Relaxed structures from a DFT study of these cases:
- the reaction Hf(hfac)3* + F* + Hhfac(g) → Hf(hfac)4* + HF(g) at the added Hf atom (originally bonded to 6 F) on HfF4(100) with one added HfF4 unit
- the reaction Hf(hfac)4* → Hf(hfac)4(g) at the added Hf atom (originally bonded to 6 F) on HfF4(100) with one added HfF4 unit
- the reaction Hf* + 4 F* → HfF4(g) at the added Hf atom (originally bonded to 6 F) on HfF4(100) with one added HfF4 unit
- the reaction Hf* + 4 F* + 4 Hhfac(g) → Hf(hfac)4(g) + 4 HF(g) at the added Hf atom (originally bonded to 6 F) on HfF4(100) with one added HfF4 unit
- the etch reaction HfF4(s) + 4 Hhfac(g) → Hf(hfac)4(g) + 4 HF(g) of bulk HfF4 (C2/c)
- the added Hf atom (originally bonded to 6 F) carrying 3 hfac (the surface has 3 F fewer) on HfF4(100) with one added HfF4 unit
- the added Hf atom (originally bonded to 6 F) carrying 4 hfac (the surface has 4 F fewer) on HfF4(100) with one added HfF4 unit

They can include metastable forms and reference structures, such as a clean host or a free molecule. Learned potentials proposed many of the starting structures, and made any amorphous part.

A slab (C20F152H4Hf33O8), relaxed in r2SCAN+rVV10 with the first 54 atoms held:
217
Lattice="12.5099 0 0 -3.1301 12.1119 0 0 0 35" pbc="T T F"
F 6.862 3.337 6
F -0.847 4.198 6.009
F -0.958 9.393 6
F 3.844 10.254 6.009
F 12.185 1.041 6.611
F 3.534 3.062 6.595
F 4.365 7.097 6.611
F 8.224 9.118 6.595
F 9.27 5.714 6.898
F 1.45 11.769 6.898
F 7.005 0.626 7.086
F -0.815 6.682 7.086
F 9.272 3.13 7.294
F 1.452 9.186 7.294
Hf 7.364 2.529 7.61
Hf 10.753 4.718 7.566
Hf -0.456 8.585 7.61
Hf 2.933 10.774 7.566
F 1.586 2.205 8.095
F 6.276 8.261 8.095
F 4.196 5.037 8.199
F 8.885 11.093 8.199
F 5.468 2.561 8.308
F 10.158 8.617 8.308
F 11.482 2.902 8.389
F 3.661 8.958 8.389
Hf -0.117 1.059 8.47
Hf 3.429 3.119 8.461
Hf 4.573 7.115 8.47
Hf 8.118 9.175 8.461
F 7.421 4.031 8.985
F -0.319 5.206 9.028
F -0.399 10.087 8.985
F 4.371 11.262 9.028
F 1.973 4.347 9.243
F 6.662 10.404 9.243
F 10.512 0.708 9.254
F 3.602 1.217 9.28
F 8.157 1.512 9.276
F 6.129 6.044 9.302
F 2.691 6.764 9.254
F 8.292 7.274 9.28
F 0.337 7.568 9.277
F -1.691 12.1 9.302
F 9.638 5.04 9.384
F 1.818 11.096 9.384
F 0.243 1.979 10.409
F 4.248 3.604 10.396
Hf 7.881 5.522 10.368
Hf 1.084 5.927 10.354
F 4.932 8.034 10.409
F 8.938 9.661 10.396
Hf 0.06 11.578 10.368
Hf 5.774 11.983 10.354
F 7.162 0.297 11.427
F 6.278 4.598 11.411
F 2.772 5.407 11.433
F -0.663 6.374 11.409
F 5.304 10.255 11.445
F -1.534 10.661 11.398
F 7.471 11.461 11.419
F 4.663 0.38 11.523
F 2.289 0.936 11.498
F 9.447 1.516 11.51
F 8.651 3.912 11.462
F 0.607 4.209 11.467
F 9.358 6.454 11.486
F 6.976 6.972 11.524
F 1.611 7.577 11.508
F 0.837 9.967 11.468
Hf 0.919 2.274 12.332
Hf 4.386 4.425 12.315
Hf 5.608 8.328 12.337
Hf 9.079 10.487 12.31
F 0.005 0.399 12.357
F 2.781 3.097 12.355
F 4.687 6.442 12.359
F 7.477 9.136 12.358
F 5.164 2.566 12.744
F 11.434 2.582 12.721
F 3.603 8.622 12.708
F 9.863 8.627 12.719
Hf 5.97 0.707 13.133
F 7.555 2.055 13.091
Hf 9.432 2.856 13.12
F 10.317 4.752 13.058
Hf 10.64 6.766 13.102
F -0.263 8.113 13.128
Hf 1.609 8.926 13.119
F 2.532 10.801 13.074
F 5.7 4.756 13.918
F -0.228 5.748 13.912
F 5.588 9.686 13.916
F -2.084 10.824 13.883
F 4.062 0.523 14.029
F 9.739 0.965 14.019
F 1.69 1.238 13.982
F 0.922 3.597 13.979
F 8.076 4.156 14.018
F 3.18 4.861 14.032
F 8.687 6.557 13.951
F 1.926 7.012 13.983
F 6.296 7.274 14.037
F 0.29 10.248 14.027
F 7.889 10.945 13.981
F 4.457 11.849 14.002
F 10.172 3.201 15.028
F -1.799 7.489 15.025
F 2.389 9.228 15.045
F 6.092 1.489 15.076
Hf 1.407 5.292 15.062
Hf 7.168 5.67 15.08
Hf 6.153 11.306 15.105
Hf -0.669 11.762 15.097
F 0.652 0.098 15.975
F 6.984 9.657 16.03
F 5.376 6.01 16.125
F 0.436 6.863 16.055
F -1.117 9.994 16.145
F 8.361 0.78 16.187
F 6.705 3.892 16.2
F -0.166 4.43 16.194
F 8.915 5.185 16.167
F 4.523 10.452 16.158
F 1.068 11.272 16.203
F 2.232 3.742 16.258
F 2.859 1.211 16.439
F 2.741 6.157 16.413
F 7.548 7.194 16.394
F 7.502 12.03 16.457
Hf 2.619 10.169 16.944
Hf 6.926 1.981 16.995
Hf 10.463 4.069 16.968
Hf -0.987 8.088 16.962
F 11.313 2.206 17.096
F 9.536 8.549 17.083
F 0.95 8.944 17.189
F 6.205 0.037 17.289
F 4.907 2.332 17.313
F 8.745 2.954 17.304
F 10.866 6.141 17.335
F 3.657 8.349 17.262
Hf 12.195 0.375 17.843
Hf 4.237 6.506 17.783
Hf 2.942 2.704 17.902
F 4.04 4.493 17.924
Hf 7.552 8.718 17.881
F 1.044 2.032 18.003
F 8.455 10.546 18.232
F 6.009 7.223 18.299
F -1.794 11.701 18.433
F 6.04 9.724 18.492
F 0.989 6.203 18.612
F 10.608 4.038 18.847
F -0.963 8.345 18.821
F 2.575 10.117 18.83
F 7.039 1.896 18.882
F 6.374 4.507 18.953
F 3.488 1.437 19.35
O 2.068 3.911 19.361
F 8.297 7.929 19.427
F 11.447 0.911 19.507
F 3.691 6.583 19.576
C 0.682 5.771 19.868
C 1.028 4.281 20.006
F -0.597 6.017 20.09
C 6.791 4.475 20.243
F 8.119 4.457 20.229
F 4.602 11.476 20.186
O 5.033 2.933 20.686
F 1.406 6.483 20.728
C 0.219 3.55 20.844
F 6.379 5.613 20.811
O 5.352 0.202 20.999
O 1.608 1.671 21.035
C 6.19 3.291 21.023
F 4.281 9.512 21.056
H -0.694 4.006 21.194
C 4.014 10.812 21.173
C 2.51 11.105 21.238
C 0.539 2.261 21.277
F -1.882 9.472 21.291
O -0.231 11.556 21.382
Hf 3.674 1.406 21.546
C 1.616 10.108 21.612
C 0.264 10.419 21.624
H 1.958 9.102 21.795
F 10.808 1.894 22.039
F -0.316 8.13 21.964
C -0.787 9.379 22.032
C 6.937 2.839 22.111
F 12.217 0.253 22.231
H 7.951 3.182 22.242
C 12.082 1.566 22.256
F 4.556 11.243 22.337
O 3.119 3.355 22.359
F 3.405 5.934 22.783
O 5.158 1.619 23.086
C 6.345 2.055 23.083
F -1.123 9.618 23.315
O 2.789 0.908 23.439
F -0.106 2.002 23.501
C 2.898 3.745 23.536
F 1.39 5.548 23.486
C 2.692 5.26 23.68
F 8.435 1.89 24.218
C 7.116 1.738 24.371
C 2.665 1.562 24.51
C 2.749 2.941 24.662
F 6.874 0.495 24.78
F 3.029 5.687 24.902
F 6.709 2.581 25.338
F -1.895 12.093 25.513
H 2.591 3.388 25.629
C 2.355 0.677 25.723
F 0.229 11.924 25.91
F 2.204 1.39 26.846

A slab (C20F152H4Hf33O8), relaxed in r2SCAN+rVV10 with the first 54 atoms held:
217
Lattice="12.5099 0 0 -3.1301 12.1119 0 0 0 35" pbc="T T F"
F 6.862 3.337 6
F -0.847 4.198 6.009
F -0.958 9.393 6
F 3.844 10.254 6.009
F 12.185 1.041 6.611
F 3.534 3.062 6.595
F 4.365 7.097 6.611
F 8.224 9.118 6.595
F 9.27 5.714 6.898
F 1.45 11.769 6.898
F 7.005 0.626 7.086
F -0.815 6.682 7.086
F 9.272 3.13 7.294
F 1.452 9.186 7.294
Hf 7.364 2.529 7.61
Hf 10.753 4.718 7.566
Hf -0.456 8.585 7.61
Hf 2.933 10.774 7.566
F 1.586 2.205 8.095
F 6.276 8.261 8.095
F 4.196 5.037 8.199
F 8.885 11.093 8.199
F 5.468 2.561 8.308
F 10.158 8.617 8.308
F 11.482 2.902 8.389
F 3.661 8.958 8.389
Hf -0.117 1.059 8.47
Hf 3.429 3.119 8.461
Hf 4.573 7.115 8.47
Hf 8.118 9.175 8.461
F 7.421 4.031 8.985
F -0.319 5.206 9.028
F -0.399 10.087 8.985
F 4.371 11.262 9.028
F 1.973 4.347 9.243
F 6.662 10.404 9.243
F 10.512 0.708 9.254
F 3.602 1.217 9.28
F 8.157 1.512 9.276
F 6.129 6.044 9.302
F 2.691 6.764 9.254
F 8.292 7.274 9.28
F 0.337 7.568 9.277
F -1.691 12.1 9.302
F 9.638 5.04 9.384
F 1.818 11.096 9.384
F 0.243 1.979 10.409
F 4.248 3.604 10.396
Hf 7.881 5.522 10.368
Hf 1.084 5.927 10.354
F 4.932 8.034 10.409
F 8.938 9.661 10.396
Hf 0.06 11.578 10.368
Hf 5.774 11.983 10.354
F 7.165 0.306 11.433
F 6.29 4.598 11.414
F 2.78 5.4 11.411
F -0.674 6.369 11.388
F -1.537 10.659 11.412
F 7.466 11.456 11.415
F 4.669 0.397 11.502
F 2.29 0.926 11.515
F 9.436 1.509 11.526
F 8.669 3.912 11.467
F 0.606 4.206 11.451
F 9.354 6.44 11.498
F 6.981 6.981 11.525
F 1.618 7.565 11.522
F 0.837 9.971 11.463
F 5.303 10.256 11.452
F 0.002 0.39 12.342
Hf 0.917 2.276 12.331
Hf 4.389 4.43 12.309
F 4.695 6.448 12.337
Hf 5.604 8.327 12.338
Hf 9.068 10.484 12.312
F 2.789 3.085 12.364
F 7.47 9.141 12.379
F 5.171 2.576 12.743
F 11.425 2.566 12.724
F 3.605 8.632 12.706
F 9.854 8.625 12.725
Hf 5.954 0.713 13.125
F 7.553 2.057 13.129
Hf 9.431 2.863 13.135
F 10.346 4.751 13.094
Hf 10.658 6.765 13.092
F -0.268 8.133 13.078
Hf 1.615 8.93 13.126
F 2.511 10.81 13.058
F 0.912 3.616 13.929
F 5.694 4.775 13.929
F -0.171 5.792 13.874
F 5.57 9.681 13.938
F -2.123 10.81 13.912
F 4.013 0.509 13.978
F 9.715 0.965 14.038
F 1.614 1.218 14.014
F 8.092 4.196 13.994
F 3.177 4.935 13.954
F 8.706 6.584 13.977
F 1.931 7.069 14.031
F 0.27 10.228 14.031
F 7.859 10.974 13.981
F 4.433 11.825 13.994
F 6.274 7.274 14.054
F -1.726 7.466 15.014
F 6.042 1.446 15.065
F 10.169 3.172 15.057
Hf 1.439 5.292 15.061
Hf 7.173 5.687 15.09
F 2.385 9.285 15.054
Hf 6.105 11.319 15.099
Hf -0.676 11.736 15.071
F 2.357 3.687 16.007
F 7.011 9.704 16.017
F 0.684 0.009 16.112
F 6.774 3.879 16.143
F -0.19 4.43 16.094
F 0.488 6.826 16.135
F 8.291 0.767 16.177
F 8.931 5.19 16.186
F 5.418 5.927 16.249
F -1.101 9.991 16.175
F 4.526 10.445 16.233
F 1.072 11.287 16.207
F 2.84 1.199 16.355
F 2.792 6.118 16.412
F 7.542 7.196 16.398
F 7.441 12.092 16.501
Hf -0.957 8.062 16.947
Hf 6.862 2.019 16.996
Hf 10.478 4.093 16.983
F 9.548 8.471 16.969
Hf 2.61 10.176 17.002
F 11.519 2.247 17.128
F 4.844 2.481 17.147
F 0.932 8.966 17.224
F 8.798 2.889 17.282
F 3.524 8.305 17.294
F 6.176 0.09 17.377
F 10.897 6.116 17.356
Hf 2.804 2.676 17.8
Hf 7.647 8.798 17.834
Hf 12.059 0.428 17.851
Hf 4.24 6.49 17.868
F 3.668 4.537 18.129
F 5.877 7.685 18.116
F 8.928 10.554 18.074
F 1.165 3.537 18.267
F 1.387 1.052 18.366
F 6.502 10.144 18.575
F 6.001 5.134 18.84
F -1.037 8.323 18.793
F 6.825 2.3 18.857
F 10.585 4.013 18.857
F 2.565 10.159 18.88
F 1.355 6.055 19.037
F 8.362 7.929 19.345
F 11.249 0.77 19.504
F 3.556 2.16 19.504
F 3.868 6.797 19.672
F 7.944 4.962 19.792
C 6.672 5.16 20.088
F -1.877 10.581 20.15
C 0.894 5.897 20.315
F -0.398 6.215 20.288
F 4.294 12.042 20.261
F 6.507 6.382 20.562
O 2.306 4.037 20.803
O 4.855 3.893 20.914
C 1.12 4.477 20.87
C 6.082 4.129 21.057
F 1.531 6.784 21.078
O 2.661 0.552 21.162
H -0.961 4.283 21.326
F -0.699 9.194 21.347
C -1.158 10.442 21.288
C -0.044 11.492 21.325
O 5.186 1.223 21.407
C 0.021 3.854 21.428
C 3.741 11.704 21.435
C 1.277 11.105 21.515
C 2.255 12.092 21.459
H 1.544 10.064 21.593
F 3.931 10.398 21.628
Hf 3.458 2.475 21.873
F 10.333 2.36 22.119
C 0.194 2.653 22.116
C 6.927 3.721 22.076
H 7.976 3.969 22.063
F -1.991 10.635 22.312
F 7.526 0.259 22.399
O 1.281 2.097 22.37
F 11.559 0.627 22.554
C 11.469 1.946 22.699
C 6.341 3.151 23.206
O 5.138 2.845 23.338
O 2.859 3.903 23.368
O 3.343 1.163 23.578
F 11.385 2.22 24.014
F 8.488 3.072 24.249
C 7.177 2.948 24.478
C 2.59 3.762 24.591
F 1.097 5.578 24.608
C 3.033 1.384 24.775
F 6.951 1.739 24.995
F 3.148 5.969 25.19
F -0.816 11.288 25.16
C 2.645 2.594 25.344
C 2.156 5.074 25.256
F 6.824 3.865 25.393
C 3.12 0.127 25.649
F 1.243 11.768 25.637
H 2.387 2.628 26.389
F 1.821 4.915 26.54
F 2.772 0.357 26.92

A slab (C20F152H4Hf33O8), relaxed in r2SCAN+rVV10 with the first 54 atoms held:
217
Lattice="12.5099 0 0 -3.1301 12.1119 0 0 0 35" pbc="T T F"
F 6.862 3.337 6
F -0.847 4.198 6.009
F -0.958 9.393 6
F 3.844 10.254 6.009
F 12.185 1.041 6.611
F 3.534 3.062 6.595
F 4.365 7.097 6.611
F 8.224 9.118 6.595
F 9.27 5.714 6.898
F 1.45 11.769 6.898
F 7.005 0.626 7.086
F -0.815 6.682 7.086
F 9.272 3.13 7.294
F 1.452 9.186 7.294
Hf 7.364 2.529 7.61
Hf 10.753 4.718 7.566
Hf -0.456 8.585 7.61
Hf 2.933 10.774 7.566
F 1.586 2.205 8.095
F 6.276 8.261 8.095
F 4.196 5.037 8.199
F 8.885 11.093 8.199
F 5.468 2.561 8.308
F 10.158 8.617 8.308
F 11.482 2.902 8.389
F 3.661 8.958 8.389
Hf -0.117 1.059 8.47
Hf 3.429 3.119 8.461
Hf 4.573 7.115 8.47
Hf 8.118 9.175 8.461
F 7.421 4.031 8.985
F -0.319 5.206 9.028
F -0.399 10.087 8.985
F 4.371 11.262 9.028
F 1.973 4.347 9.243
F 6.662 10.404 9.243
F 10.512 0.708 9.254
F 3.602 1.217 9.28
F 8.157 1.512 9.276
F 6.129 6.044 9.302
F 2.691 6.764 9.254
F 8.292 7.274 9.28
F 0.337 7.568 9.277
F -1.691 12.1 9.302
F 9.638 5.04 9.384
F 1.818 11.096 9.384
F 0.243 1.979 10.409
F 4.248 3.604 10.396
Hf 7.881 5.522 10.368
Hf 1.084 5.927 10.354
F 4.932 8.034 10.409
F 8.938 9.661 10.396
Hf 0.06 11.578 10.368
Hf 5.774 11.983 10.354
F 7.163 0.308 11.43
F 6.291 4.599 11.414
F 2.78 5.4 11.41
F -0.674 6.37 11.389
F -1.535 10.658 11.415
F 7.466 11.455 11.415
F 4.667 0.395 11.505
F 2.29 0.925 11.516
F 9.436 1.507 11.528
F 8.671 3.91 11.462
F 0.606 4.206 11.451
F 9.353 6.44 11.499
F 6.981 6.981 11.525
F 1.618 7.565 11.52
F 0.844 9.97 11.457
F 5.301 10.257 11.451
F 0.003 0.39 12.342
Hf 0.917 2.275 12.331
Hf 4.389 4.431 12.31
F 4.694 6.449 12.338
Hf 5.603 8.328 12.339
Hf 9.069 10.484 12.313
F 2.789 3.084 12.363
F 7.47 9.141 12.379
F 5.172 2.577 12.743
F 11.425 2.565 12.724
F 3.603 8.632 12.71
F 9.855 8.626 12.726
Hf 5.955 0.714 13.125
F 7.553 2.059 13.127
Hf 9.431 2.864 13.131
F 10.347 4.75 13.09
Hf 10.658 6.765 13.091
F -0.269 8.134 13.077
Hf 1.611 8.931 13.123
F 2.513 10.811 13.066
F 0.912 3.617 13.926
F 5.693 4.776 13.929
F -0.175 5.792 13.876
F 5.569 9.681 13.936
F -2.131 10.814 13.92
F 4.015 0.522 13.986
F 9.719 0.969 14.043
F 1.61 1.219 14.02
F 8.09 4.202 13.982
F 3.177 4.933 13.953
F 8.713 6.587 13.983
F 1.928 7.064 14.026
F 0.262 10.247 14.003
F 7.856 10.975 13.981
F 4.445 11.83 13.979
F 6.279 7.275 14.054
F -1.717 7.471 15.013
F 6.051 1.435 15.067
F 10.164 3.173 15.054
Hf 1.437 5.29 15.061
Hf 7.176 5.685 15.088
F 2.347 9.278 15.058
Hf 6.103 11.322 15.096
Hf -0.672 11.739 15.074
F 2.362 3.682 16.002
F 6.999 9.702 16.013
F 6.774 3.87 16.136
F -0.185 4.422 16.091
F 0.492 6.827 16.139
F -2.438 12.108 16.131
F 8.295 0.761 16.187
F 8.917 5.173 16.183
F 5.429 5.925 16.247
F -1.076 9.982 16.163
F 4.505 10.455 16.212
F 1.071 11.279 16.203
F 2.836 1.191 16.377
F 2.791 6.111 16.41
F 7.548 7.192 16.406
F 7.452 12.078 16.507
Hf -0.963 8.059 16.942
F 9.539 8.516 16.918
Hf 6.86 2.016 16.999
Hf 10.476 4.088 16.979
Hf 2.603 10.17 17.002
F 11.526 2.247 17.123
F 4.842 2.482 17.136
F 3.533 8.302 17.207
F 8.796 2.884 17.293
F 10.879 6.104 17.304
F 0.926 8.95 17.282
F 6.163 0.088 17.386
Hf 2.812 2.694 17.804
Hf 4.241 6.512 17.848
Hf 7.662 8.811 17.823
Hf 12.062 0.429 17.855
F 3.694 4.557 18.116
F 5.865 7.73 18.1
F 8.979 10.561 18.14
F 1.197 3.595 18.275
F 1.371 1.104 18.389
F 6.54 10.174 18.568
F -1.167 8.193 18.791
F 6.805 2.292 18.86
F 10.588 4.026 18.853
F 5.974 5.241 18.927
F 2.705 10.116 18.877
F -0.229 10.732 19.045
F 1.149 6.09 19.173
F 8.373 7.914 19.317
F 11.233 0.791 19.495
F 3.589 2.269 19.522
F 3.746 6.861 19.615
F 7.885 5.141 19.952
C 6.605 5.357 20.19
C -0.204 10.435 20.386
C 0.791 5.885 20.471
F 0.392 9.262 20.546
F -0.499 6.204 20.57
F 6.42 6.608 20.577
F 7.969 0.635 20.822
F -1.469 10.348 20.783
O 2.277 4.082 20.869
C 1.068 4.444 20.939
O 4.8 4.046 20.976
O 3.039 0.532 21.095
C 0.548 11.569 21.078
C 5.987 4.389 21.203
F 1.495 6.733 21.22
C 0 3.717 21.434
H -1 4.112 21.384
H 2.291 10.367 21.475
C 1.861 11.354 21.488
O 5.391 1.561 21.617
C 5.781 0.363 21.675
C 7.291 0.204 21.894
Hf 3.476 2.543 21.916
C 0.231 2.459 21.985
O 1.343 1.898 22.125
F 10.379 2.111 22.121
F 4.507 11.047 22.124
F 11.66 0.375 22.337
C 6.764 4.133 22.319
H 7.788 4.467 22.371
C 11.559 1.679 22.58
F 7.676 0.94 22.949
C 6.137 3.582 23.437
O 2.543 3.785 23.427
O 4.954 3.184 23.499
O 3.433 1.171 23.569
F 11.569 1.854 23.918
C 2.234 3.56 24.627
F 8.224 3.6 24.591
F 0.439 5.081 24.624
C 3.035 1.283 24.757
C 6.9 3.514 24.768
F -0.483 11.087 25.016
C 2.434 2.388 25.348
C 1.552 4.759 25.299
F 2.369 5.818 25.283
F 6.632 2.373 25.405
C 3.276 0.013 25.583
F 6.518 4.531 25.558
F 1.456 11.85 25.614
H 2.119 2.336 26.377
F 1.211 4.512 26.568
F 2.842 0.127 26.842
